Relaxed structures from a DFT study of Si (Fd-3m)

They can include metastable forms and reference structures, such as a clean host or a free molecule. Learned potentials proposed many of the starting structures, and made any amorphous part.

A crystal (Si2), relaxed in rev-vdW-DF2:
{"group": "Fd-3m", "origin": 2, "cell": {"a": 5.457}, "sites": [["Si", "8a", 0.125, 0.125, 0.125]]}

A crystal (Si2), relaxed in r2SCAN+rVV10:
{"group": "Fd-3m", "origin": 2, "cell": {"a": 5.436}, "sites": [["Si", "8a", 0.125, 0.125, 0.125]]}

A crystal (Si2), relaxed in optB88-vdW:
{"group": "Fd-3m", "origin": 2, "cell": {"a": 5.466}, "sites": [["Si", "8a", 0.125, 0.125, 0.125]]}

A crystal (Si2), relaxed in RPBE:
{"group": "Fd-3m", "origin": 2, "cell": {"a": 5.502}, "sites": [["Si", "8a", 0.125, 0.125, 0.125]]}
